Relaxed structures from a DFT study of an adlayer of CH3 on Ru(10-15)

They can include metastable forms and reference structures, such as a clean host or a free molecule. Learned potentials proposed many of the starting structures, and made any amorphous part.

A slab (C16H48Ru80), relaxed in rev-vdW-DF2 with the first 40 atoms held:
144
Lattice="12.5651 0 0 -1.1695 10.7792 0 0 0 25" pbc="T T F"
Ru 6.883 0.747 6
Ru 6.591 3.442 6
Ru 6.299 6.136 6
Ru 6.006 8.831 6
Ru 0.308 0.034 6.134
Ru 0.016 2.728 6.134
Ru -0.276 5.423 6.134
Ru -0.569 8.118 6.134
Ru 4.544 1.856 6.803
Ru 4.252 4.551 6.803
Ru 3.96 7.246 6.803
Ru 3.667 9.941 6.803
Ru 10.535 1.143 6.937
Ru 10.242 3.838 6.937
Ru 9.95 6.533 6.937
Ru 9.657 9.227 6.937
Ru 2.498 0.271 7.607
Ru 2.205 2.966 7.607
Ru 1.913 5.661 7.607
Ru 1.621 8.355 7.607
Ru 8.196 2.252 7.741
Ru 7.903 4.947 7.741
Ru 7.611 7.642 7.741
Ru 7.318 10.337 7.741
Ru 0.159 1.381 8.411
Ru -0.134 4.075 8.411
Ru -0.426 6.77 8.411
Ru -0.718 9.465 8.411
Ru 6.149 0.667 8.544
Ru 5.857 3.362 8.544
Ru 5.564 6.057 8.544
Ru 5.272 8.752 8.544
Ru 10.385 2.49 9.214
Ru 10.092 5.185 9.214
Ru 9.8 7.88 9.214
Ru 9.508 10.574 9.214
Ru 3.81 1.777 9.348
Ru 3.518 4.471 9.348
Ru 3.225 7.166 9.348
Ru 2.933 9.861 9.348
Ru 8.358 0.897 10.017
Ru 8.062 3.618 10.014
Ru 7.768 6.287 10.017
Ru 7.478 9.003 10.01
Ru 1.79 0.194 10.119
Ru 1.493 2.885 10.104
Ru 1.183 5.579 10.102
Ru 0.908 8.279 10.098
Ru 5.986 2.004 10.73
Ru 5.664 4.711 10.76
Ru 5.368 7.407 10.786
Ru 5.074 10.102 10.769
Ru 11.963 1.308 10.972
Ru 11.667 3.979 10.969
Ru 11.368 6.694 10.961
Ru 11.082 9.373 10.961
Ru 3.678 3.132 11.628
Ru 3.335 5.81 11.575
Ru 3.086 8.499 11.627
Ru 3.963 0.414 11.682
Ru 9.591 2.405 11.761
Ru 9.348 5.109 11.806
Ru 8.994 7.789 11.755
Ru 8.769 10.495 11.796
Ru 1.606 1.556 12.304
Ru 1.31 4.207 12.293
Ru 1.002 6.942 12.282
Ru 0.726 9.594 12.288
Ru 7.472 0.884 12.443
Ru 7.186 3.459 12.43
Ru 6.616 8.895 12.439
Ru 6.892 6.29 12.462
Ru 12.021 2.667 13.215
Ru 11.636 5.35 13.162
Ru 11.416 8.05 13.202
Ru 11.06 10.739 13.157
Ru 5.166 1.965 13.325
Ru 5.104 4.659 13.329
Ru 4.706 7.256 13.442
Ru 4.492 10.057 13.44
H 8.779 5.082 13.609
H 8.221 10.47 13.595
H 9.693 2.475 13.665
C 7.963 7.657 13.747
H 9.117 7.814 13.677
C 8.537 2.318 13.752
H 1.582 7.466 14.047
H 2.21 2.088 14.094
C 1.393 2.886 14.149
H 1.991 3.859 14.097
C 0.739 8.243 14.124
H 1.32 9.23 14.051
C 9.819 5.167 14.152
H 7.593 8.587 14.249
C 9.249 10.559 14.152
H 8.201 3.201 14.336
H 8.455 1.468 14.447
H 3.579 4.706 14.533
H 7.849 6.868 14.512
H 2.537 6.062 14.553
C 3.597 5.834 14.703
H 10.262 0.664 14.772
H 9.836 4.27 14.773
H 9.669 6.049 14.778
H 9.257 9.662 14.775
H 2.276 10.333 14.88
H 6.822 10.455 15.035
C 3.187 9.765 15.094
C 0.538 0.06 15.154
H 1.085 2.85 15.201
C 6.21 4.382 15.183
C -0.075 5.445 15.167
H 0.512 8.219 15.199
H 2.954 8.696 15.178
C 5.748 10.651 15.152
H 1.071 0.989 15.348
C 4.298 2.063 15.262
C 11.333 2.595 15.285
H 7.093 5.032 15.262
C 10.744 7.993 15.283
H 6.786 0.934 15.399
H 3.493 1.327 15.353
H 10.251 2.477 15.422
H 6.531 3.352 15.382
H 0.645 4.653 15.371
H 0.441 6.383 15.371
C 5.46 7.58 15.432
H 9.66 7.908 15.426
H 0.076 10.037 15.357
H 3.912 3.048 15.55
H 6.225 8.354 15.491
H 11.822 1.761 15.787
H 11.629 3.51 15.794
H 3.865 5.941 15.761
H 5.882 6.638 15.791
H 11.21 7.146 15.784
H 11.07 8.9 15.789
H 11.673 5.352 15.894
H 11.12 10.759 15.887
H 5.089 1.783 15.974
H 5.497 4.652 15.974
H 5.41 10.075 16.018
H 4.628 7.864 16.088
H 3.578 10.111 16.057

A slab (C16H48Ru80), relaxed in rev-vdW-DF2 with the first 40 atoms held:
144
Lattice="12.5651 0 0 -1.1695 10.7792 0 0 0 25" pbc="T T F"
Ru 6.883 0.747 6
Ru 6.591 3.442 6
Ru 6.299 6.136 6
Ru 6.006 8.831 6
Ru 0.308 0.034 6.134
Ru 0.016 2.728 6.134
Ru -0.276 5.423 6.134
Ru -0.569 8.118 6.134
Ru 4.544 1.856 6.803
Ru 4.252 4.551 6.803
Ru 3.96 7.246 6.803
Ru 3.667 9.941 6.803
Ru 10.535 1.143 6.937
Ru 10.242 3.838 6.937
Ru 9.95 6.533 6.937
Ru 9.657 9.227 6.937
Ru 2.498 0.271 7.607
Ru 2.205 2.966 7.607
Ru 1.913 5.661 7.607
Ru 1.621 8.355 7.607
Ru 8.196 2.252 7.741
Ru 7.903 4.947 7.741
Ru 7.611 7.642 7.741
Ru 7.318 10.337 7.741
Ru 0.159 1.381 8.411
Ru -0.134 4.075 8.411
Ru -0.426 6.77 8.411
Ru -0.718 9.465 8.411
Ru 6.149 0.667 8.544
Ru 5.857 3.362 8.544
Ru 5.564 6.057 8.544
Ru 5.272 8.752 8.544
Ru 10.385 2.49 9.214
Ru 10.092 5.185 9.214
Ru 9.8 7.88 9.214
Ru 9.508 10.574 9.214
Ru 3.81 1.777 9.348
Ru 3.518 4.471 9.348
Ru 3.225 7.166 9.348
Ru 2.933 9.861 9.348
Ru 8.357 0.917 10.011
Ru 8.057 3.592 10.015
Ru 7.754 6.302 10.039
Ru 7.472 8.966 10.006
Ru 1.795 0.195 10.091
Ru 1.489 2.886 10.105
Ru 1.188 5.588 10.093
Ru 0.896 8.261 10.098
Ru 5.372 7.371 10.748
Ru 5.961 2.017 10.794
Ru 5.684 4.721 10.797
Ru 5.084 10.1 10.77
Ru 11.656 3.988 10.937
Ru 11.385 6.675 10.936
Ru 11.084 9.405 10.947
Ru 11.964 1.281 10.961
Ru 3.968 0.432 11.623
Ru 3.657 3.091 11.614
Ru 3.047 8.516 11.59
Ru 9.338 5.1 11.727
Ru 3.356 5.79 11.746
Ru 8.719 10.474 11.738
Ru 9.657 2.405 11.776
Ru 9.063 7.805 11.799
Ru 1.613 1.504 12.281
Ru 1.266 4.263 12.283
Ru 0.973 6.89 12.303
Ru 0.735 9.64 12.262
Ru 7.491 0.774 12.445
Ru 6.622 8.958 12.424
Ru 7.185 3.543 12.457
Ru 6.988 6.161 12.67
Ru 11.947 2.656 13.147
Ru 11.384 8.036 13.107
Ru 11.667 5.349 13.168
Ru 11.154 10.732 13.211
Ru 4.747 7.391 13.259
Ru 5.388 1.959 13.447
Ru 4.94 4.62 13.407
Ru 4.449 9.979 13.396
H 9.139 2.27 13.589
H 9.489 4.938 13.649
H 8.592 7.704 13.58
H 8.875 10.502 13.645
C 7.718 10.319 13.728
C 8.335 4.98 13.832
C 2.688 5.063 13.769
H 1.818 4.314 14.017
H 1.33 10.134 14.023
C 1.659 0.136 14.125
H 2.239 1.121 14.052
C 9.618 7.822 14.129
H 8.513 0.456 14.243
C 10.151 2.417 14.151
H 8.07 3.921 14.154
H 3.399 4.355 14.346
H 2.266 7.786 14.305
H 2.483 5.871 14.483
H 7.654 9.539 14.5
C 6.593 7.063 14.63
C 3.239 8.215 14.566
H 2.986 9.318 14.637
H 9.611 6.912 14.729
H 10.203 1.516 14.769
H 9.928 3.283 14.779
H 8.341 5.479 14.812
H 9.454 8.692 14.769
H 7.252 7.893 14.897
H 7.786 1.944 15.022
H 3.139 2.397 14.97
H 5.566 7.421 14.971
C -0.146 7.961 15.018
C 4.061 1.819 15.118
C 0.255 2.772 15.146
H 0.565 7.13 15.103
H 1.445 0.086 15.202
H 3.805 0.755 15.224
C 6.734 2.219 15.163
H 0.401 8.878 15.239
H 1.006 2.004 15.328
H 0.727 3.738 15.348
C 11.387 5.28 15.287
C 10.55 10.597 15.299
H 6.758 6.269 15.359
C 5.148 10.043 15.436
H 6.707 3.264 15.473
H 9.467 10.506 15.463
H 10.969 4.337 15.646
C 4.957 4.849 15.584
H 3.517 7.947 15.601
H 6.056 10.629 15.586
H 10.754 6.093 15.655
H 12.06 0.712 15.824
H -0.191 5.403 15.755
H 11.657 7.811 15.793
H 5.326 9.035 15.829
H 11.035 9.728 15.754
H 12.016 2.652 15.885
H 4.5 5.811 15.857
H 6.345 1.621 15.99
H 5.972 4.808 15.992
H 4.34 10.495 16.03
H 4.516 2.141 16.06
H 4.376 4.052 16.064

A slab (C16H48Ru80), relaxed in rev-vdW-DF2 with the first 40 atoms held:
144
Lattice="12.5651 0 0 -1.1695 10.7792 0 0 0 25" pbc="T T F"
Ru 6.883 0.747 6
Ru 6.591 3.442 6
Ru 6.299 6.136 6
Ru 6.006 8.831 6
Ru 0.308 0.034 6.134
Ru 0.016 2.728 6.134
Ru -0.276 5.423 6.134
Ru -0.569 8.118 6.134
Ru 4.544 1.856 6.803
Ru 4.252 4.551 6.803
Ru 3.96 7.246 6.803
Ru 3.667 9.941 6.803
Ru 10.535 1.143 6.937
Ru 10.242 3.838 6.937
Ru 9.95 6.533 6.937
Ru 9.657 9.227 6.937
Ru 2.498 0.271 7.607
Ru 2.205 2.966 7.607
Ru 1.913 5.661 7.607
Ru 1.621 8.355 7.607
Ru 8.196 2.252 7.741
Ru 7.903 4.947 7.741
Ru 7.611 7.642 7.741
Ru 7.318 10.337 7.741
Ru 0.159 1.381 8.411
Ru -0.134 4.075 8.411
Ru -0.426 6.77 8.411
Ru -0.718 9.465 8.411
Ru 6.149 0.667 8.544
Ru 5.857 3.362 8.544
Ru 5.564 6.057 8.544
Ru 5.272 8.752 8.544
Ru 10.385 2.49 9.214
Ru 10.092 5.185 9.214
Ru 9.8 7.88 9.214
Ru 9.508 10.574 9.214
Ru 3.81 1.777 9.348
Ru 3.518 4.471 9.348
Ru 3.225 7.166 9.348
Ru 2.933 9.861 9.348
Ru 8.317 0.9 9.987
Ru 8.053 3.606 10.036
Ru 7.733 6.289 9.987
Ru 7.468 8.996 10.036
Ru 1.777 0.196 10.115
Ru 1.472 2.885 10.106
Ru 1.192 5.586 10.115
Ru 0.887 8.275 10.106
Ru 5.989 2.036 10.769
Ru 5.695 4.701 10.768
Ru 5.404 7.425 10.769
Ru 5.11 10.09 10.768
Ru 11.995 1.308 11.022
Ru 11.681 3.983 11.029
Ru 11.411 6.697 11.022
Ru 11.096 9.373 11.029
Ru 3.976 0.414 11.583
Ru 3.635 3.125 11.593
Ru 3.391 5.804 11.583
Ru 3.05 8.515 11.593
Ru 9.625 2.442 11.746
Ru 9.04 7.832 11.746
Ru 9.367 5.058 11.769
Ru 8.782 10.448 11.769
Ru 1.643 1.543 12.297
Ru 1.342 4.238 12.304
Ru 1.058 6.933 12.297
Ru 0.757 9.628 12.304
Ru 7.426 0.818 12.478
Ru 7.202 3.527 12.526
Ru 6.84 6.207 12.479
Ru 6.617 8.916 12.526
C 9.253 0.991 13.092
C 8.668 6.381 13.092
H 10.299 2.888 13.244
H 9.714 8.276 13.244
Ru 5.234 1.924 13.278
Ru 4.933 4.7 13.332
H 10.146 4.854 13.306
Ru 11.841 5.374 13.319
Ru 4.65 7.314 13.279
Ru 4.349 10.09 13.331
H 9.562 10.243 13.306
Ru 11.256 10.764 13.319
Ru 12.045 2.688 13.373
Ru 11.46 8.077 13.373
H 2.504 1.172 14.037
H 1.92 6.561 14.037
H 2.095 4.828 14.059
H 1.51 10.218 14.059
C 1.877 0.232 14.16
H 9.423 0.991 14.172
C 1.293 5.621 14.16
H 8.838 6.38 14.172
H 1.971 2.942 14.62
C 7.731 3.548 14.61
H 1.386 8.333 14.621
C 7.146 8.936 14.609
H 8.409 4.398 14.766
H 7.825 9.786 14.766
H 8.264 2.624 14.859
H 7.678 8.012 14.859
H 6.198 1.677 15.038
H 3.898 2.293 14.961
C 0.94 2.853 14.961
C 4.35 3.317 14.956
H 5.611 7.066 15.04
H 3.312 7.685 14.962
C 0.355 8.243 14.961
C 3.765 8.708 14.956
C 5.979 0.57 15.05
C 5.388 5.959 15.052
H 1.637 0.226 15.229
C 10.873 2.622 15.205
H 10.12 3.401 15.199
H 3.482 3.968 15.151
H 1.052 5.616 15.229
C 10.289 8.011 15.205
H 9.535 8.79 15.199
H 2.898 9.361 15.15
H 10.371 1.659 15.256
H 6.889 3.652 15.3
H 9.787 7.049 15.256
H 6.305 9.041 15.299
H 6.958 0.18 15.366
C 11.317 5.371 15.405
H 6.367 5.567 15.37
C 10.731 10.76 15.404
H 0.886 1.976 15.608
H 0.719 3.725 15.579
H 10.239 5.243 15.563
H 0.301 7.366 15.607
H 0.134 9.114 15.578
H 9.653 10.633 15.562
H 5.236 0.413 15.848
H 5.027 3.383 15.818
H 4.644 5.803 15.848
H 4.442 8.774 15.817
H 12.211 0.908 15.876
H 11.834 4.554 15.901
H 11.627 6.297 15.877
H 11.248 9.944 15.9
H 11.484 2.721 16.107
H 10.9 8.11 16.107

A slab (C20H60Ru80), relaxed in rev-vdW-DF2 with the first 40 atoms held:
160
Lattice="12.5651 0 0 -1.1695 10.7792 0 0 0 25" pbc="T T F"
Ru 6.883 0.747 6
Ru 6.591 3.442 6
Ru 6.299 6.136 6
Ru 6.006 8.831 6
Ru 0.308 0.034 6.134
Ru 0.016 2.728 6.134
Ru -0.276 5.423 6.134
Ru -0.569 8.118 6.134
Ru 4.544 1.856 6.803
Ru 4.252 4.551 6.803
Ru 3.96 7.246 6.803
Ru 3.667 9.941 6.803
Ru 10.535 1.143 6.937
Ru 10.242 3.838 6.937
Ru 9.95 6.533 6.937
Ru 9.657 9.227 6.937
Ru 2.498 0.271 7.607
Ru 2.205 2.966 7.607
Ru 1.913 5.661 7.607
Ru 1.621 8.355 7.607
Ru 8.196 2.252 7.741
Ru 7.903 4.947 7.741
Ru 7.611 7.642 7.741
Ru 7.318 10.337 7.741
Ru 0.159 1.381 8.411
Ru -0.134 4.075 8.411
Ru -0.426 6.77 8.411
Ru -0.718 9.465 8.411
Ru 6.149 0.667 8.544
Ru 5.857 3.362 8.544
Ru 5.564 6.057 8.544
Ru 5.272 8.752 8.544
Ru 10.385 2.49 9.214
Ru 10.092 5.185 9.214
Ru 9.8 7.88 9.214
Ru 9.508 10.574 9.214
Ru 3.81 1.777 9.348
Ru 3.518 4.471 9.348
Ru 3.225 7.166 9.348
Ru 2.933 9.861 9.348
Ru 8.33 0.921 10.019
Ru 8.046 3.585 10.003
Ru 7.744 6.301 10.001
Ru 7.444 8.975 10.006
Ru 1.763 0.197 10.124
Ru 1.472 2.9 10.134
Ru 1.206 5.58 10.112
Ru 0.907 8.293 10.124
Ru 5.369 7.405 10.724
Ru 5.964 1.995 10.804
Ru 5.669 4.707 10.823
Ru 11.963 1.251 10.918
Ru 5.109 10.11 10.868
Ru 11.673 4.038 10.963
Ru 11.362 6.677 11.012
Ru 11.059 9.41 10.985
Ru 3.947 0.411 11.583
Ru 3.623 3.088 11.619
Ru 9.635 2.405 11.727
Ru 9.271 5.102 11.716
Ru 3.362 5.811 11.671
Ru 9.008 7.81 11.701
Ru 3.106 8.524 11.664
Ru 8.711 10.485 11.66
Ru 1.674 1.523 12.301
Ru 1.282 4.275 12.327
Ru 1.001 6.96 12.277
Ru 0.671 9.68 12.356
Ru 7.496 0.828 12.546
Ru 7.205 3.527 12.469
Ru 6.687 8.896 12.495
Ru 6.99 6.18 12.56
Ru 11.913 2.576 13.052
C 3.625 1.646 13.274
Ru 11.708 5.274 13.322
H 4.472 0.758 13.382
H 8.93 2.283 13.435
Ru 4.642 7.23 13.357
H 4.308 2.579 13.491
Ru 4.965 4.545 13.467
H 9.601 4.993 13.493
Ru 11.589 8.095 13.522
H 9.08 10.7 13.515
C 8.348 5.062 13.688
C 9.451 7.85 13.707
Ru 4.647 10.085 13.684
C 7.954 10.351 13.659
H 1.875 7.595 13.798
C 10.038 2.443 13.905
H 10.114 6.925 13.869
H 9.95 8.879 13.898
H 1.858 5.225 13.992
H 1.467 9.362 13.965
Ru 0.088 0.227 14.106
H 8.085 4.014 14.091
C 0.978 8.3 14.08
H 8.645 0.431 14.192
H 3.054 1.536 14.211
C 6.666 7.289 14.316
H 2.608 3.495 14.375
H 6.928 8.367 14.389
Ru 6.216 2.006 14.492
H 9.846 3.34 14.482
C 0.852 5.22 14.516
H 8.122 9.631 14.459
H 10.056 1.584 14.569
H 8.477 5.591 14.642
H 8.794 7.78 14.576
H 12.199 3.146 14.741
C 3.452 3.959 14.891
H 5.654 7.263 14.873
H 2.398 10.673 14.916
H 2.88 8.966 15.033
C 0.057 2.125 15.117
H 0.883 6.165 15.067
H 7.262 6.851 15.134
H 1.051 8.231 15.174
C 3.198 9.99 15.169
H 0.873 4.415 15.255
H 2.718 6.716 15.311
H 1.068 2.421 15.413
C 5.913 4.516 15.364
H 3.117 4.849 15.415
C 10.98 5.061 15.407
C 3.774 6.985 15.374
H 6.695 5.27 15.458
H 6.761 9.781 15.536
H 2.238 0.878 15.61
H 3.83 3.258 15.627
H 6.492 3.577 15.587
H 10.079 5.665 15.576
C 5.669 9.775 15.597
C 1.42 0.163 15.743
H 10.743 4.029 15.691
C 11.459 7.947 15.685
H 9.599 9.628 15.686
H 10.486 0.594 15.816
H 8.475 2.847 15.785
H 0.676 9.941 15.848
C 10.095 10.602 15.756
H 8.337 1.069 15.876
C 7.779 2.011 15.93
H 4.295 6.191 15.913
H 11.991 2.02 16.012
H -0.406 7.187 16.038
H 10.448 7.666 16
H 3.866 7.89 15.975
H 5.359 8.824 16.039
H 11.73 5.401 16.125
H -0.85 8.899 16.141
H 4.084 1.485 16.167
H 5.234 4.595 16.223
H 3.472 10.129 16.216
C 5.138 1.728 16.34
H 5.407 10.554 16.307
H 0.942 0.431 16.694
H 10.621 10.618 16.72
H 7.368 2.094 16.945
H 5.199 2.654 16.929
H 5.576 0.937 16.96

A slab (C20H60Ru80), relaxed in rev-vdW-DF2 with the first 40 atoms held:
160
Lattice="12.5651 0 0 -1.1695 10.7792 0 0 0 25" pbc="T T F"
Ru 6.883 0.747 6
Ru 6.591 3.442 6
Ru 6.299 6.136 6
Ru 6.006 8.831 6
Ru 0.308 0.034 6.134
Ru 0.016 2.728 6.134
Ru -0.276 5.423 6.134
Ru -0.569 8.118 6.134
Ru 4.544 1.856 6.803
Ru 4.252 4.551 6.803
Ru 3.96 7.246 6.803
Ru 3.667 9.941 6.803
Ru 10.535 1.143 6.937
Ru 10.242 3.838 6.937
Ru 9.95 6.533 6.937
Ru 9.657 9.227 6.937
Ru 2.498 0.271 7.607
Ru 2.205 2.966 7.607
Ru 1.913 5.661 7.607
Ru 1.621 8.355 7.607
Ru 8.196 2.252 7.741
Ru 7.903 4.947 7.741
Ru 7.611 7.642 7.741
Ru 7.318 10.337 7.741
Ru 0.159 1.381 8.411
Ru -0.134 4.075 8.411
Ru -0.426 6.77 8.411
Ru -0.718 9.465 8.411
Ru 6.149 0.667 8.544
Ru 5.857 3.362 8.544
Ru 5.564 6.057 8.544
Ru 5.272 8.752 8.544
Ru 10.385 2.49 9.214
Ru 10.092 5.185 9.214
Ru 9.8 7.88 9.214
Ru 9.508 10.574 9.214
Ru 3.81 1.777 9.348
Ru 3.518 4.471 9.348
Ru 3.225 7.166 9.348
Ru 2.933 9.861 9.348
Ru 8.323 0.905 9.995
Ru 8.056 3.598 9.973
Ru 7.738 6.295 9.995
Ru 7.471 8.988 9.973
Ru 1.764 0.187 10.118
Ru 1.474 2.88 10.116
Ru 1.18 5.576 10.118
Ru 0.889 8.269 10.116
Ru 5.94 1.991 10.77
Ru 5.676 4.731 10.783
Ru 5.355 7.381 10.77
Ru 5.091 10.121 10.783
Ru 11.957 1.285 11.024
Ru 11.642 4.003 11.025
Ru 11.372 6.674 11.024
Ru 11.057 9.392 11.025
Ru 3.954 0.444 11.597
Ru 3.369 5.834 11.597
Ru 9.575 2.4 11.681
Ru 3.673 3.073 11.651
Ru 9.269 5.089 11.742
Ru 8.991 7.789 11.68
Ru 3.088 8.463 11.651
Ru 8.684 10.479 11.742
Ru 1.605 1.525 12.313
Ru 1.291 4.227 12.296
Ru 1.021 6.915 12.313
Ru 0.707 9.617 12.296
Ru 7.23 3.514 12.376
Ru 6.645 8.904 12.376
Ru 7.465 0.916 12.637
Ru 6.88 6.306 12.637
H 10.216 5.152 13.236
H 9.63 10.541 13.236
Ru 5.089 4.554 13.353
Ru 4.504 9.944 13.353
Ru 12.167 2.662 13.505
C 8.266 5.097 13.509
Ru 11.583 8.052 13.505
C 7.682 10.486 13.509
Ru 5.065 1.807 13.573
Ru 11.859 5.348 13.64
Ru 4.48 7.197 13.573
Ru 11.275 10.738 13.64
C 9.984 2.421 13.681
C 9.399 7.811 13.681
H 10.657 1.512 13.809
H 10.439 3.448 13.829
H 10.073 6.902 13.809
H 9.854 8.838 13.829
H 2.42 2.128 13.886
H 2.08 3.889 13.925
H 8.118 4.04 13.933
H 1.836 7.518 13.885
H 1.494 9.279 13.925
H 7.534 9.429 13.933
C 1.549 2.878 14.097
C 0.964 8.268 14.097
H 3.119 0.258 14.309
H 3.638 4.347 14.305
H 2.534 5.648 14.309
H 3.054 9.737 14.305
H 9.206 0.193 14.414
H 8.622 5.582 14.414
H 9.328 2.332 14.547
H 8.743 7.721 14.547
C 4.166 0.115 14.557
C 7.244 1.722 14.641
C 3.582 5.505 14.557
C 6.659 7.112 14.641
H 7.56 2.747 14.823
H 6.975 8.137 14.823
H 6.234 1.654 15.131
H 5.649 7.043 15.13
H 1.562 2.869 15.194
H 0.978 8.259 15.194
H 1.745 1.031 15.338
H 7.819 1.081 15.318
H 9.779 4.318 15.311
H 1.161 6.42 15.337
H 7.235 6.471 15.318
H 9.194 9.707 15.311
C 1.171 0.111 15.374
C 6.016 4.463 15.363
H 7.077 4.712 15.369
C 10.497 5.136 15.416
C 0.587 5.501 15.374
C 5.431 9.853 15.363
H 6.492 10.102 15.369
C 9.912 10.526 15.417
H 1.3 4.682 15.463
H 0.715 10.072 15.463
H 4.312 0.108 15.642
H 10.524 0.679 15.552
C 4.12 2.338 15.613
H 3.727 5.498 15.642
H 9.94 6.069 15.552
C 3.536 7.728 15.613
C 11.945 2.632 15.674
C 11.36 8.021 15.674
H 3.209 1.769 15.795
H 3.913 3.392 15.789
H 5.922 3.499 15.844
H 2.624 7.159 15.795
H 3.329 8.781 15.789
H 5.338 8.889 15.844
H 10.886 2.626 15.947
H 10.301 8.016 15.947
H 5.506 5.196 16.001
H 4.921 10.585 16.001
H -0.143 1.739 16.063
H -0.147 3.509 16.106
H -0.728 7.129 16.064
H -0.731 8.899 16.106
H 0.631 0.137 16.324
H 11.033 4.954 16.348
H 0.047 5.526 16.324
H 10.448 10.344 16.348
H 4.844 2.006 16.372
H 4.26 7.395 16.372
